Relaxed surfaces of BaCu2O4 (I41/a)

Miller indices refer to the conventional cell with roughly a = 6.2 Å, c = 9.7 Å. A slab's termination, or an adsorbate's site, needn't be the most stable one. Unless it was free, the lattice is the bulk crystal's, which may come from another functional.

A (323) slab (14 Ba, 28 Cu and 56 O atoms), relaxed in r2SCAN with the first 34 atoms held:
98
Lattice="10.9834 0 0 -2.2809 11.1143 0 0 0 26.5629" pbc="T T F"
O 2.243 2.475 11.41
Ba 0.061 0.775 11.516
Cu 3.702 1.401 11.707
Ba 7.343 2.027 11.897
O 5.161 0.327 12.003
O 9.876 3.105 12.185
O 2.539 0.137 12.35
O 4.311 9.377 12.363
Cu 1.79 3.904 12.468
Cu 0.649 9.462 12.468
Cu 6.141 9.462 12.468
O 1.041 7.672 12.586
O 7.971 9.546 12.572
O 4.687 4.704 12.751
O 9.402 7.482 12.933
Ba 7.22 5.782 13.039
Cu -0.123 6.407 13.229
Ba 3.518 7.033 13.419
O 1.336 5.333 13.526
O 6.051 8.111 13.708
O 2.767 3.269 13.886
O 9.697 5.143 13.872
Cu 4.597 3.353 13.99
Cu 10.089 3.353 13.99
Cu 8.948 8.911 13.99
O 10.48 1.564 14.109
O 6.427 3.438 14.095
O 0.862 9.71 14.273
O 7.858 1.374 14.455
Ba 3.395 10.788 14.561
Cu 9.317 0.299 14.752
Ba 1.974 0.925 14.942
O 8.494 10.34 15.048
O 4.507 2.003 15.23
O 9.947 3.389 7.566
Cu 0.656 0.35 8.329
O 2.481 0.831 8.346
O 7.371 3.505 8.41
Ba 5.191 1.93 8.485
Cu 8.79 2.309 8.472
Cu 9.84 4.852 8.503
O -1.04 9.816 8.739
O 10.243 1.271 8.891
Ba 1.643 3.268 8.915
O 7.591 1.042 9.122
O 4.001 4.186 9.164
Cu 0.543 10.423 9.406
Cu 7.066 4.857 9.538
O 6.267 8.795 9.487
Cu 5.807 10.495 9.561
O 2.299 10.778 9.606
O -0.928 5.988 9.837
O 3.72 8.629 9.862
Ba 1.649 6.977 10.007
Cu 5.145 7.494 10.123
O 6.649 6.442 10.293
Ba 8.733 8.142 10.342
O 0.438 9.127 10.666
O 4.011 6.237 10.838
Cu 4.389 4.421 10.923
O 8.15 4.375 10.942
Cu 3.314 10.037 10.946
O 4.872 2.651 11.035
O 0.843 4.574 11.044
Cu 9.98 4.556 11.061
O 6.265 10.836 11.272
O -1.076 8.257 15.414
Cu 0.783 8.264 15.441
O 5.855 10.173 15.364
Cu 7.427 2.805 15.509
Cu 6.326 8.411 15.471
O 2.615 8.491 15.647
O 6.75 6.614 15.658
O -0.615 3.633 15.759
O 4.062 6.374 15.912
Ba 1.91 4.648 16.237
Cu 5.545 5.351 16.28
O 0.687 6.825 16.49
O 6.941 4.19 16.609
Ba 9.171 5.836 16.605
O 8.43 2.19 16.89
Cu 10.257 2.184 16.855
Cu 5.037 2.443 16.887
O 4.424 4.077 16.906
O 1.049 2.261 17.009
Cu 3.709 7.816 16.98
O 6.632 8.809 17.216
O 5.656 0.831 17.337
O 0.577 11.038 17.64
Ba -1.834 9.572 17.654
Cu 2.323 10.512 17.684
O 10.312 0.717 17.891
O 3.664 9.362 17.952
O 0.774 9.665 17.996
Ba 7.906 -0.001 18.129
O 4.795 7.113 18.252
Cu 6.517 7.392 18.283
O 8.198 7.289 18.635

A (323) slab (14 Ba, 28 Cu and 56 O atoms), relaxed in r2SCAN with the first 34 atoms held:
98
Lattice="10.9834 0 0 -2.2809 11.1143 0 0 0 26.5629" pbc="T T F"
O 2.243 2.475 11.41
Ba 0.061 0.775 11.516
Cu 3.702 1.401 11.707
Ba 7.343 2.027 11.897
O 5.161 0.327 12.003
O 9.876 3.105 12.185
O 2.539 0.137 12.35
O 4.311 9.377 12.363
Cu 1.79 3.904 12.468
Cu 0.649 9.462 12.468
Cu 6.141 9.462 12.468
O 1.041 7.672 12.586
O 7.971 9.546 12.572
O 4.687 4.704 12.751
O 9.402 7.482 12.933
Ba 7.22 5.782 13.039
Cu -0.123 6.407 13.229
Ba 3.518 7.033 13.419
O 1.336 5.333 13.526
O 6.051 8.111 13.708
O 2.767 3.269 13.886
O 9.697 5.143 13.872
Cu 4.597 3.353 13.99
Cu 10.089 3.353 13.99
Cu 8.948 8.911 13.99
O 10.48 1.564 14.109
O 6.427 3.438 14.095
O 0.862 9.71 14.273
O 7.858 1.374 14.455
Ba 3.395 10.788 14.561
Cu 9.317 0.299 14.752
Ba 1.974 0.925 14.942
O 8.494 10.34 15.048
O 4.507 2.003 15.23
O 9.945 3.394 7.56
Cu 0.656 0.357 8.332
O 2.482 0.83 8.343
O 7.371 3.51 8.403
Ba 5.193 1.935 8.486
Cu 8.79 2.314 8.471
Cu 9.837 4.854 8.502
O -1.045 9.824 8.748
O 10.245 1.279 8.895
Ba 1.639 3.27 8.913
O 7.591 1.049 9.126
O 3.991 4.186 9.166
Cu 0.543 10.425 9.408
Cu 7.068 4.859 9.537
O 6.262 8.794 9.485
Cu 5.805 10.498 9.563
O 2.298 10.779 9.606
O -0.929 5.988 9.838
O 3.715 8.626 9.865
Ba 1.648 6.976 10.004
Cu 5.142 7.494 10.123
O 6.644 6.442 10.296
Ba 8.727 8.14 10.339
O 0.439 9.128 10.667
O 4.008 6.237 10.841
Cu 4.385 4.421 10.923
O 8.151 4.378 10.945
Cu 3.313 10.037 10.945
O 4.871 2.652 11.036
O 0.843 4.575 11.045
Cu 9.979 4.556 11.062
O 6.266 10.837 11.275
O -1.075 8.257 15.414
Cu 0.782 8.265 15.444
O 5.855 10.173 15.366
Cu 7.427 2.807 15.508
Cu 6.324 8.41 15.472
O 6.746 6.614 15.662
O 2.611 8.494 15.657
O -0.62 3.633 15.761
O 4.058 6.374 15.919
Ba 1.908 4.646 16.23
Cu 5.543 5.349 16.283
O 0.687 6.833 16.5
O 6.942 4.191 16.608
Ba 9.171 5.841 16.6
O 8.432 2.188 16.888
Cu 10.259 2.181 16.855
Cu 5.033 2.439 16.888
O 4.423 4.075 16.91
O 1.049 2.253 17.004
Cu 3.704 7.816 16.987
O 6.629 8.81 17.217
O 5.65 0.821 17.325
Ba -1.832 9.577 17.647
Cu 2.317 10.51 17.705
O 0.572 11.044 17.702
O 10.302 0.712 17.892
O 3.66 9.358 17.961
O 0.771 9.681 18.085
Ba 5.62 11.112 18.132
O 4.795 7.113 18.255
Cu 6.515 7.394 18.286
O 8.194 7.29 18.637
